Relaxed structures from a DFT study of an O vacancy near the interface of amorphous Al2O3 on amorphous InGaZn4O7

They can include metastable forms and reference structures, such as a clean host or a free molecule. Learned potentials proposed many of the starting structures, and made any amorphous part.

A periodic cell (Al52Ga11In11O154Zn44, charge +2), relaxed in r2SCAN:
272
Lattice="11 0 0 0 11 0 0 0 25.5228" pbc="T T T"
Zn 3.535 4.401 0.043
O 2.149 0.371 0.054
Al 3.583 1.409 0.07
O 5.476 3.829 0.121
O 8.579 7.845 0.189
Zn 0.532 1.371 0.275
Al 10.626 4.604 0.342
Zn 2.2 6.999 0.38
Zn 5.047 8.679 0.416
Ga 6.597 0.579 0.457
Zn 10.492 7.899 0.637
O 7.014 9.818 0.552
In 7.547 5.858 0.659
O 3.168 8.851 0.814
Zn 8.595 2.304 1.39
O 2.982 5.628 1.413
O 5.991 7.249 1.4
O 3.942 1.916 1.715
O 10.382 1.567 1.856
O 7.757 3.997 2.017
O 6.865 1.391 2.079
O 10.828 4.484 2.126
O 0.869 7.595 2.125
In 7.737 8.487 2.126
In 5.698 3.221 2.27
Zn 4.453 6.538 2.378
O 8.635 6.593 2.504
Zn 1.355 5.68 2.587
Zn 2.357 8.908 2.695
Zn 10.737 10.903 2.823
O 9.556 9.358 2.951
O 1.678 10.696 3.038
Ga 3.047 0.971 3.063
Zn 0.325 2.786 3.178
O 4.879 4.904 3.312
In 8.946 4.835 3.612
Zn 10.52 7.726 3.61
O 3.808 7.916 3.629
O 6.956 9.608 3.653
Zn 6.33 0.639 3.823
O 2.158 2.454 3.806
O 4.421 10.996 3.794
O 5.497 2.527 4.373
O 1.968 5.47 4.438
Zn 5.266 8.977 4.454
Ga 8.662 10.034 4.607
O 10.206 3.385 4.705
In 3.444 3.854 4.676
O 10.302 0.17 4.801
Zn 5.753 5.785 4.827
O 0.971 8.39 4.868
O 9.971 6.311 5
Zn 2.639 7.289 5.101
O 7.68 0.46 5.338
O 7.579 5.037 5.253
Zn 1.032 10.335 5.288
O 6.384 7.413 5.571
Zn 4.345 0.583 5.663
In 0.397 4.833 5.743
O 8.966 8.646 5.777
Zn 9.466 1.597 5.901
Ga 8.159 6.875 5.902
O 4.678 4.685 6.088
O 2.502 0.282 6.168
In 6.485 3.267 6.162
O 5.046 9.783 6.215
In 10.784 7.969 6.634
O 1.882 3.602 6.65
O 3.323 7.717 6.84
Zn 6.658 10.817 6.891
O 5.441 1.485 7.024
Zn 1.568 1.681 6.99
O 8.25 2.504 7.117
Zn 5.417 8.168 7.257
O 0.633 6.18 7.406
O 0.853 9.538 7.414
Zn 2.946 9.621 7.362
O 10.764 1.502 7.575
O 8.804 6.911 7.717
Zn 4.729 5.145 7.968
O 6.292 4.052 8.2
Zn 2.4 6.806 8.232
O 6.785 9.61 8.389
Zn 9.763 2.89 8.518
Ga 2.027 3.84 8.515
Zn 4.282 1.18 8.552
O 5.643 6.773 8.56
Zn 0.135 10.863 8.613
Zn 7.049 2.351 8.74
Zn 7.339 5.634 8.844
O 2.631 2.136 8.914
Zn 10.291 5.73 8.9
O 3.914 10.296 8.937
O 3.171 5.121 9.132
In 8.373 8.529 9.143
O 8.836 4.488 9.333
O 0.434 4.024 9.382
O 9.593 10.143 9.649
O 5.759 1.384 9.887
O 2.456 7.713 9.874
O 8.624 2.053 10.041
Zn 5.73 10.21 10.063
O 10.528 7.151 10.195
O 1.218 10.961 10.253
O 7.59 7.072 10.41
Zn 5.581 7.282 10.428
Ga 8.612 0.372 10.743
In 2.913 9.591 10.7
In 2.206 1.682 10.976
Ga 1.146 7.258 11.046
Ga 8.458 3.696 11.075
Zn 3.544 5.135 11.169
Ga 5.495 2.445 11.339
Zn 0.429 4.409 11.339
O 4.835 8.831 11.312
O 7.266 10.297 11.266
O 6.646 3.906 11.366
Zn 10.847 9.999 11.378
O 3.804 3.198 11.598
Zn 9.095 6.939 11.631
O 3.537 0.295 11.802
O 9.618 4.986 11.832
O 1.763 5.741 12.004
O 5.01 6.121 11.969
O 1.217 8.806 12.045
O 0.747 2.657 12.093
O 9.728 0.348 12.221
O 9.411 8.563 12.632
O 8.506 2.647 12.822
Zn 6.516 5.296 12.838
O 5.731 1.498 13.019
Zn 7.94 9.721 12.984
Ga 10.228 1.963 13.081
Zn 4.834 7.8 13.05
Al 4.211 0.469 13.399
Zn 4.225 3.276 13.725
Zn 0.025 8.551 13.674
Zn 9.69 5.245 13.776
O 3.042 7.502 13.848
Ga 7.115 2.377 13.986
O 7.947 6.005 13.95
Al 2.019 6.057 13.951
Zn 1.629 2.652 14.12
O 0.251 6.614 14.114
O 3.274 1.64 14.232
O 2.751 4.433 14.227
O 0.323 1.18 14.292
O 10.568 3.648 14.32
O 6.061 3.928 14.285
O 4.28 9.929 14.348
O 6.248 8.054 14.463
O 7.175 10.479 14.589
Al 2.904 8.869 14.926
O 1.267 9.566 14.892
Al 7.685 7.243 15.186
Al 5.797 9.604 15.353
Al 0.398 0.001 15.5
O 7.771 1.849 15.636
O 9.331 7.848 15.622
O 9.709 10.459 15.838
Al 8.101 0.153 15.892
O 1.832 6.02 15.912
Al 0.166 6.731 15.936
Al 10.772 3.731 16.033
Al 5.737 4.401 16.02
Al 2.938 4.484 16.12
O 4.538 5.69 16.071
O 4.436 3.164 16.186
O 1.494 3.252 16.243
O 10.15 5.379 16.47
O 5.266 0.088 16.599
O 3.292 8.372 16.591
Al 9.839 9.008 16.827
O 7.285 4.058 16.885
O 7.503 6.555 16.877
O 6.581 8.975 16.881
O 0.763 0.583 17.049
Al 4.699 1.696 17.108
O 0.37 8.143 17.069
O 9.732 2.968 17.19
Al 8.584 5.178 17.309
Al 1.555 2 17.517
Al 7.848 2.37 17.471
Al 3.713 6.531 17.464
O 7.712 0.272 17.669
Al 1.957 8.571 17.77
O 3.112 4.8 17.914
O 3.167 1.446 17.962
Al 6.698 7.632 18.131
Al 6.077 10.338 18.054
O 6.046 2.318 18.182
O 5.215 6.646 18.541
O 9.367 9.494 18.473
O 2.515 7.201 18.664
O 2.035 9.936 18.837
O 1.021 3.005 18.866
Al 10.136 3.146 19.043
O 9.088 4.699 19.006
O 8.747 1.996 19.1
Al 8.902 0.217 19.197
O 6.013 8.941 19.228
Al 3.171 0.24 19.265
O 4.954 0.149 19.368
Al 2.455 4.231 19.423
O 8.205 7.127 19.373
Al 5.628 3.09 19.689
Al 9.587 8.303 19.739
O 3.85 3.154 20.063
O 6.409 4.707 20.053
O 1.072 5.304 20.054
O 0.364 8.227 20.088
Al 8.043 5.505 20.158
Al 5.131 5.966 20.171
O 10.506 0.199 20.265
Al 1.917 6.969 20.328
Al 0.94 9.999 20.401
O 7.656 10.91 20.465
Al 4.944 8.674 20.629
O 3.504 5.61 20.663
O 2.224 0.341 20.757
Al 6.003 0.388 20.911
O 10.474 3.069 20.895
O 3.174 8.386 20.994
O 5.803 2.125 21.146
O 5.75 7.191 21.291
O 9.033 8.886 21.301
Al 0.558 4.352 21.421
Al 10.674 1.449 21.617
O 5.194 10.014 21.697
Al 4.112 2.689 21.828
O 8.602 5.77 21.835
O 2.158 3.74 22.05
O 1.742 6.66 22.146
Al 8.366 10.481 22.082
O 0.782 9.989 22.341
O 9.165 1.129 22.443
Al 8.911 7.477 22.357
Al 2.237 0.307 22.536
Al 3.216 5.37 22.538
O 3.842 1.162 22.688
O 4.656 4.125 22.792
Al 2.846 8.116 22.772
O 6.793 0.341 22.926
O 0.973 1.606 22.904
O 10.76 4.82 22.947
O 7.554 3.474 23.246
O 4.08 6.879 23.224
Al 5.83 7.266 23.193
O 7.507 7.884 23.199
Al 8.95 4.665 23.282
O 10.39 7.556 23.272
Al 7.847 1.713 23.449
Al 4.964 10.599 23.399
O 3.123 9.9 23.504
Al 10.69 9.309 23.597
Al 0.759 6.373 23.68
O 8.983 9.879 23.702
Al 1.574 3.265 23.785
Al 5.993 4.209 23.976
O 2.2 5.106 24.088
O 5.624 8.941 24.118
O 6.462 5.867 24.2
O 1.811 7.933 24.247
Al 7.686 8.969 24.598
O 2.968 2.759 24.739
O 4.994 0.484 25.047
O 0.323 3.17 25.103
O 9.035 4.812 25.057
Al 2.095 9.629 25.104
O 7.954 1.556 25.184
O 0.263 9.606 25.256
O 0.284 6.177 25.437

A periodic cell (Al52Ga11In11O154Zn44, charge +1, net moment 1 μB), relaxed in r2SCAN:
272
Lattice="11 0 0 0 11 0 0 0 25.5228" pbc="T T T"
Al 3.638 1.375 0.023
O 5.602 4.112 0.103
Zn 3.59 4.442 0.067
O 8.565 7.726 0.135
Zn 0.557 1.334 0.284
Al 10.613 4.561 0.322
Zn 5.068 8.61 0.393
Ga 6.658 0.512 0.497
Zn 2.135 6.979 0.468
O 7.096 9.761 0.536
Zn 10.465 7.852 0.648
In 7.51 5.713 0.738
O 3.213 8.843 0.837
O 2.975 5.603 1.448
O 5.987 7.165 1.356
Zn 8.621 2.26 1.45
O 3.983 1.893 1.673
O 10.407 1.515 1.843
O 6.873 1.342 2.111
O 7.75 3.917 2.094
O 10.823 4.439 2.111
O 0.882 7.553 2.128
In 7.747 8.418 2.106
In 5.705 3.174 2.337
Zn 4.457 6.505 2.402
O 8.601 6.525 2.506
Zn 1.342 5.611 2.625
Zn 2.386 8.898 2.721
Zn 10.771 10.848 2.828
O 9.569 9.303 2.936
O 1.71 10.699 2.861
Ga 3.068 0.959 3.041
Zn 0.328 2.746 3.18
O 4.882 4.869 3.335
Zn 10.553 7.703 3.632
O 3.82 7.89 3.644
O 6.968 9.561 3.63
In 8.953 4.794 3.653
Zn 6.335 0.591 3.848
O 2.175 2.435 3.779
O 4.419 10.972 3.795
O 5.489 2.482 4.414
O 1.961 5.452 4.473
Zn 5.282 8.953 4.465
Ga 8.664 9.993 4.593
O 10.206 3.333 4.716
In 3.428 3.828 4.722
O 10.303 0.136 4.787
Zn 5.754 5.759 4.849
O 0.983 8.395 4.882
O 9.979 6.293 5.006
Zn 2.638 7.268 5.114
O 7.69 0.418 5.341
O 7.582 5.019 5.29
Zn 0.971 10.318 5.411
O 6.381 7.4 5.572
Zn 4.347 0.582 5.666
In 0.386 4.795 5.778
O 8.968 8.624 5.786
Zn 9.461 1.583 5.892
Ga 8.155 6.859 5.913
O 4.686 4.667 6.114
O 2.499 0.269 6.173
In 6.485 3.248 6.195
O 5.063 9.78 6.218
O 1.905 3.583 6.667
In 10.781 7.932 6.652
O 3.322 7.724 6.852
Zn 6.672 10.808 6.914
Zn 1.581 1.666 7.037
O 5.446 1.466 7.051
O 8.236 2.454 7.144
Zn 5.419 8.157 7.252
O 0.631 6.158 7.449
O 0.821 9.538 7.427
Zn 2.96 9.624 7.361
O 10.758 1.488 7.578
O 8.794 6.89 7.732
Zn 4.726 5.121 7.994
O 6.289 4.032 8.236
Zn 2.405 6.803 8.241
O 6.799 9.608 8.425
Zn 9.743 2.87 8.522
Ga 2.023 3.85 8.53
O 5.643 6.759 8.547
Zn 4.278 1.196 8.57
Zn 0.089 10.857 8.637
Zn 7.036 2.326 8.78
O 2.624 2.142 8.929
Zn 7.34 5.623 8.853
Zn 10.29 5.715 8.941
O 3.908 10.311 8.936
O 3.165 5.13 9.159
In 8.396 8.506 9.153
O 8.835 4.473 9.342
O 0.444 4.001 9.431
O 9.569 10.143 9.714
O 5.725 1.399 9.941
O 2.41 7.733 9.873
O 8.612 2.04 10.072
Zn 5.741 10.233 10.067
O 10.465 7.153 10.24
O 1.208 10.981 10.255
O 7.563 7.081 10.433
Zn 5.558 7.296 10.396
In 2.888 9.623 10.682
Ga 8.604 0.377 10.833
In 2.175 1.715 10.987
Ga 1.105 7.269 11.044
Ga 8.46 3.685 11.088
Zn 3.5 5.131 11.199
O 4.804 8.855 11.263
Ga 5.449 2.486 11.377
O 6.642 3.913 11.361
Zn 0.435 4.4 11.375
Zn 10.844 10.014 11.4
O 7.213 10.366 11.353
O 3.757 3.215 11.624
Zn 9.02 6.944 11.717
O 3.493 0.326 11.836
O 9.632 4.954 11.843
O 4.966 6.149 11.944
O 1.206 8.81 12.048
O 1.722 5.777 12.055
O 9.805 0.406 12.226
O 0.756 2.668 12.189
O 9.388 8.603 12.699
Zn 6.503 5.329 12.757
O 8.479 2.64 12.862
Zn 4.754 7.843 12.973
Zn 7.754 9.575 13.016
O 5.653 1.634 13.124
Ga 10.205 1.986 13.143
Al 4.143 0.538 13.428
O 8.01 6.206 13.67
Zn 0.027 8.559 13.671
Zn 9.685 5.285 13.786
Zn 4.29 3.298 13.93
O 3.031 7.513 13.875
Al 2.012 6.07 13.983
Ga 7.112 2.465 14.063
Zn 1.6 2.678 14.142
O 6.33 8.274 14.167
O 3.228 1.662 14.336
O 6.181 4.099 14.331
O 2.711 4.439 14.253
O 0.252 6.651 14.262
O 4.234 9.969 14.324
O 10.508 3.719 14.394
O 0.221 1.267 14.46
O 7.185 10.612 14.6
O 1.248 9.596 14.826
Al 2.873 8.904 14.919
Al 7.601 7.308 14.998
Al 5.779 9.726 15.257
Al 0.383 10.968 15.534
O 7.77 1.915 15.72
Al 8.128 0.209 15.916
O 9.068 7.806 15.89
O 9.705 10.434 15.908
O 4.388 5.708 16.034
O 4.557 3.266 16.115
Al 10.726 3.751 16.106
Al 2.977 4.419 16.139
Al 5.892 4.754 16.052
O 1.866 6.021 16.058
Al 0.215 6.697 16.081
O 1.47 3.242 16.265
O 6.949 6.369 16.362
O 5.248 0.142 16.543
O 10.099 5.408 16.597
O 3.211 8.387 16.574
O 6.37 8.917 16.739
Al 9.766 8.994 16.944
Al 4.762 1.782 17.017
O 7.37 4.159 17.02
O 0.955 0.397 17.08
O 0.357 8.206 17.082
O 9.841 2.796 17.235
Al 8.472 5.491 17.448
Al 3.476 6.494 17.378
Al 1.555 1.938 17.483
Al 7.887 2.521 17.487
O 7.658 0.126 17.667
Al 1.962 8.653 17.796
O 3.238 1.551 17.922
Al 6.423 7.513 17.869
O 3.07 4.704 17.954
Al 6.024 10.293 17.967
O 6.062 2.341 18.154
O 5.002 6.601 18.45
O 9.456 9.575 18.574
O 7.811 6.669 18.727
O 2.401 7.188 18.656
O 1.038 2.868 18.9
O 2.448 9.917 18.897
O 9.159 4.623 19.048
O 8.654 1.998 19.105
Al 10.134 3.083 19.069
O 5.97 8.875 19.102
Al 8.753 0.241 19.161
Al 3.324 0.411 19.261
O 5.073 0.179 19.352
Al 2.395 4.075 19.427
Al 5.601 3.035 19.677
O 6.321 4.646 20.045
Al 7.972 5.433 20.036
O 3.814 3.046 20.122
O 1.041 5.205 20.079
Al 5.084 5.938 20.069
Al 10.328 9.377 20.063
O 0.73 8.37 20.184
O 10.434 0.163 20.296
Al 1.933 6.781 20.315
O 7.672 10.866 20.527
Al 5.045 8.682 20.576
Al 1.933 9.617 20.642
O 3.483 5.595 20.656
O 2.519 0.3 20.865
Al 6.048 0.371 20.907
O 10.485 2.974 20.907
O 3.253 8.444 21.069
O 5.822 2.09 21.157
O 5.765 7.163 21.179
O 9.216 8.984 21.309
Al 0.461 4.311 21.474
Al 10.704 1.378 21.643
O 8.577 5.848 21.663
O 5.27 9.989 21.693
Al 4.187 2.614 21.873
O 2.096 3.752 22.081
O 1.816 6.657 22.155
Al 9.016 7.5 22.19
Al 8.381 10.457 22.163
O 0.994 9.935 22.41
O 9.21 1.084 22.501
Al 3.219 5.314 22.535
Al 2.319 0.318 22.683
O 3.927 1.151 22.834
O 4.656 4.088 22.783
O 1.024 1.573 22.905
O 10.635 4.904 22.933
Al 2.968 8.028 22.879
O 6.842 0.305 22.993
O 7.588 8.02 22.989
Al 5.973 7.23 23.053
O 7.548 3.415 23.205
O 4.216 6.786 23.21
O 10.443 7.562 23.212
Al 8.717 4.843 23.31
Al 5.069 10.532 23.435
Al 7.905 1.698 23.499
O 3.272 9.806 23.543
Al 10.764 9.288 23.611
Al 0.755 6.34 23.673
Al 1.638 3.252 23.82
O 6.828 5.787 23.826
O 9.069 9.874 23.768
Al 6.039 4.218 23.896
O 2.209 5.096 24.095
O 5.731 8.839 24.118
O 1.884 7.865 24.288
Al 7.743 8.904 24.566
O 3.068 2.793 24.759
O 5.052 0.402 25.093
O 0.373 3.147 25.096
O 8.997 4.737 25.097
Al 2.153 9.578 25.114
O 7.967 1.558 25.23
O 0.326 9.534 25.279
O 2.179 0.374 25.37
O 0.258 6.147 25.42

A periodic cell (Al52Ga11In11O154Zn44, charge +1, net moment 1 μB), relaxed in r2SCAN:
272
Lattice="11 0 0 0 11 0 0 0 25.5228" pbc="T T T"
O 2.148 0.371 0.019
Al 3.585 1.403 0.064
O 5.478 3.824 0.11
Zn 3.539 4.394 0.051
O 8.58 7.837 0.185
Zn 0.532 1.365 0.29
Al 10.628 4.592 0.345
Zn 2.183 7.007 0.413
Zn 5.048 8.67 0.431
Ga 6.595 0.571 0.463
O 7.016 9.809 0.555
In 7.542 5.837 0.67
Zn 10.484 7.883 0.653
O 3.168 8.855 0.817
Zn 8.592 2.296 1.402
O 2.986 5.621 1.412
O 5.991 7.239 1.4
O 3.942 1.907 1.707
O 10.375 1.55 1.852
O 7.744 3.989 2.012
O 6.862 1.383 2.08
O 10.834 4.469 2.123
O 0.883 7.58 2.118
In 7.741 8.472 2.138
In 5.69 3.212 2.285
Zn 4.458 6.523 2.39
O 8.641 6.575 2.49
Zn 1.364 5.652 2.603
Zn 2.365 8.902 2.714
Zn 10.739 10.894 2.831
O 9.565 9.337 2.964
O 1.685 10.692 3.022
Ga 3.054 0.966 3.068
Zn 0.324 2.771 3.185
O 4.878 4.891 3.326
In 8.944 4.819 3.613
Zn 10.543 7.711 3.61
O 3.819 7.91 3.632
O 6.971 9.601 3.664
Zn 6.351 0.628 3.826
O 2.16 2.445 3.806
O 4.434 10.983 3.782
O 5.495 2.504 4.391
O 1.966 5.468 4.454
Zn 5.266 8.987 4.457
Ga 8.68 10.024 4.627
O 10.197 3.368 4.706
In 3.437 3.846 4.708
O 10.317 0.159 4.807
Zn 5.758 5.789 4.833
O 0.997 8.398 4.856
O 9.967 6.325 4.997
Zn 2.653 7.273 5.109
O 7.697 0.458 5.343
O 7.582 5.033 5.255
Zn 1.058 10.345 5.288
Zn 4.375 0.622 5.644
O 6.4 7.419 5.571
In 0.387 4.824 5.76
O 8.972 8.661 5.835
Zn 9.478 1.61 5.888
Ga 8.176 6.871 5.904
O 4.698 4.687 6.1
O 2.533 0.299 6.154
In 6.5 3.274 6.168
O 5.045 9.796 6.221
In 10.82 7.984 6.625
O 1.911 3.603 6.655
O 3.347 7.716 6.844
Zn 6.67 10.82 6.894
O 5.466 1.489 7.041
Zn 1.576 1.686 6.976
O 8.263 2.503 7.126
Zn 5.431 8.161 7.248
Zn 2.998 9.638 7.337
O 0.649 6.196 7.417
O 0.896 9.549 7.411
O 10.778 1.501 7.576
O 8.787 6.868 7.727
Zn 4.743 5.146 7.978
O 6.304 4.049 8.222
Zn 2.417 6.814 8.238
O 6.795 9.617 8.397
Zn 9.772 2.895 8.51
Ga 2.044 3.841 8.518
Zn 4.293 1.183 8.551
O 5.652 6.777 8.569
Zn 0.147 10.861 8.604
Zn 7.058 2.337 8.737
Zn 7.356 5.634 8.834
O 2.647 2.138 8.928
Zn 10.308 5.726 8.889
O 3.934 10.299 8.947
O 3.186 5.121 9.148
In 8.389 8.518 9.099
O 8.852 4.487 9.35
O 0.453 4.02 9.395
O 9.605 10.131 9.655
O 5.767 1.383 9.897
O 2.489 7.703 9.895
O 8.64 2.049 10.047
Zn 5.749 10.21 10.065
O 10.555 7.135 10.204
O 1.229 10.955 10.253
O 7.604 7.09 10.412
Zn 5.599 7.289 10.432
Ga 8.627 0.366 10.743
In 2.929 9.593 10.697
In 2.21 1.682 10.973
Ga 8.471 3.694 11.075
Ga 1.17 7.248 11.054
Zn 3.561 5.137 11.165
Ga 5.507 2.441 11.346
Zn 0.438 4.409 11.342
O 4.85 8.835 11.326
O 7.263 10.332 11.294
O 6.662 3.896 11.393
Zn 10.862 9.988 11.363
O 3.818 3.199 11.619
Zn 9.112 6.942 11.614
O 3.526 0.294 11.823
O 9.627 4.984 11.846
O 1.778 5.735 12.025
O 5.025 6.12 11.978
O 0.76 2.655 12.11
O 1.224 8.8 12.053
O 9.749 0.337 12.222
O 9.411 8.545 12.657
O 8.52 2.638 12.836
Zn 6.529 5.292 12.847
O 5.732 1.495 13.034
Zn 7.95 9.719 12.984
Ga 10.239 1.953 13.08
Zn 4.842 7.798 13.051
Al 4.212 0.471 13.412
Zn 4.228 3.275 13.717
Zn 0.036 8.548 13.673
Zn 9.699 5.249 13.781
O 3.053 7.498 13.862
Ga 7.121 2.373 13.989
O 7.947 5.983 13.985
Al 2.031 6.053 13.958
Zn 1.635 2.653 14.121
O 0.265 6.614 14.134
O 2.759 4.43 14.245
O 0.32 1.187 14.314
O 3.281 1.639 14.257
O 10.584 3.657 14.331
O 6.064 3.92 14.296
O 4.286 9.929 14.361
O 6.249 8.045 14.478
O 7.183 10.468 14.6
Al 2.912 8.868 14.933
O 1.276 9.567 14.9
Al 7.687 7.237 15.199
Al 5.803 9.597 15.36
Al 0.405 10.998 15.51
O 7.775 1.843 15.644
O 9.33 7.84 15.641
O 9.716 10.455 15.848
Al 8.107 0.148 15.898
O 1.849 6.02 15.934
Al 10.781 3.729 16.042
Al 5.744 4.396 16.026
Al 0.18 6.726 15.951
Al 2.948 4.474 16.132
O 4.546 5.684 16.081
O 4.444 3.162 16.205
O 1.501 3.247 16.258
O 10.163 5.378 16.492
O 5.272 0.083 16.61
O 3.299 8.373 16.6
Al 9.844 9.004 16.834
O 7.292 4.053 16.894
O 7.502 6.548 16.89
O 6.583 8.969 16.892
O 0.768 0.576 17.062
Al 4.704 1.691 17.116
O 0.377 8.144 17.075
O 9.738 2.965 17.197
Al 8.59 5.175 17.317
Al 1.561 1.994 17.528
Al 7.853 2.365 17.476
Al 3.708 6.525 17.465
O 7.718 0.264 17.675
Al 1.964 8.57 17.775
O 3.118 4.792 17.927
O 3.173 1.438 17.971
Al 6.698 7.626 18.138
Al 6.083 10.334 18.065
O 6.054 2.308 18.189
O 5.211 6.644 18.546
O 9.372 9.488 18.48
O 2.514 7.196 18.668
O 2.042 9.931 18.845
O 1.026 2.997 18.878
Al 10.14 3.141 19.049
O 9.09 4.693 19.014
O 8.751 1.99 19.104
Al 8.907 0.211 19.202
O 6.017 8.935 19.236
Al 3.179 0.235 19.276
O 4.96 0.143 19.381
Al 2.462 4.228 19.438
O 8.208 7.123 19.378
Al 5.634 3.08 19.695
Al 9.591 8.297 19.745
O 3.856 3.143 20.066
O 6.411 4.701 20.053
O 1.069 5.301 20.055
O 0.368 8.223 20.091
Al 8.043 5.501 20.164
Al 5.129 5.957 20.172
O 10.511 0.195 20.267
Al 1.915 6.964 20.331
Al 0.944 9.994 20.409
O 7.66 10.901 20.468
Al 4.946 8.663 20.633
O 3.502 5.598 20.66
O 2.227 0.332 20.764
Al 6.011 0.38 20.931
O 10.472 3.064 20.898
O 3.176 8.376 20.995
O 5.811 2.119 21.151
O 5.753 7.18 21.29
O 9.039 8.881 21.304
Al 0.556 4.348 21.424
Al 10.676 1.444 21.621
O 5.197 9.999 21.702
Al 4.117 2.679 21.831
O 8.6 5.769 21.839
O 2.158 3.734 22.042
O 1.744 6.654 22.146
Al 8.37 10.472 22.088
O 0.781 9.984 22.345
O 9.167 1.122 22.444
Al 8.912 7.474 22.363
Al 2.238 0.3 22.545
Al 3.217 5.36 22.54
O 3.846 1.151 22.684
O 4.659 4.12 22.783
Al 2.85 8.105 22.778
O 6.796 0.333 22.916
O 0.977 1.602 22.898
O 10.757 4.818 22.944
O 7.557 3.465 23.238
O 4.084 6.867 23.218
Al 5.833 7.259 23.196
O 7.503 7.895 23.191
Al 8.948 4.661 23.287
O 10.395 7.55 23.271
Al 4.962 10.58 23.406
Al 7.848 1.706 23.451
O 3.125 9.886 23.499
Al 10.692 9.3 23.606
Al 0.764 6.366 23.687
O 8.987 9.874 23.707
Al 1.579 3.259 23.786
Al 5.995 4.203 23.972
O 2.198 5.094 24.081
O 5.617 8.929 24.125
O 6.477 5.858 24.181
O 1.817 7.92 24.252
Al 7.688 8.962 24.606
O 2.981 2.755 24.726
O 4.995 0.475 25.041
O 0.329 3.163 25.098
O 9.037 4.8 25.057
Al 2.096 9.621 25.108
O 7.948 1.547 25.182
O 0.266 9.592 25.26
O 0.281 6.167 25.435
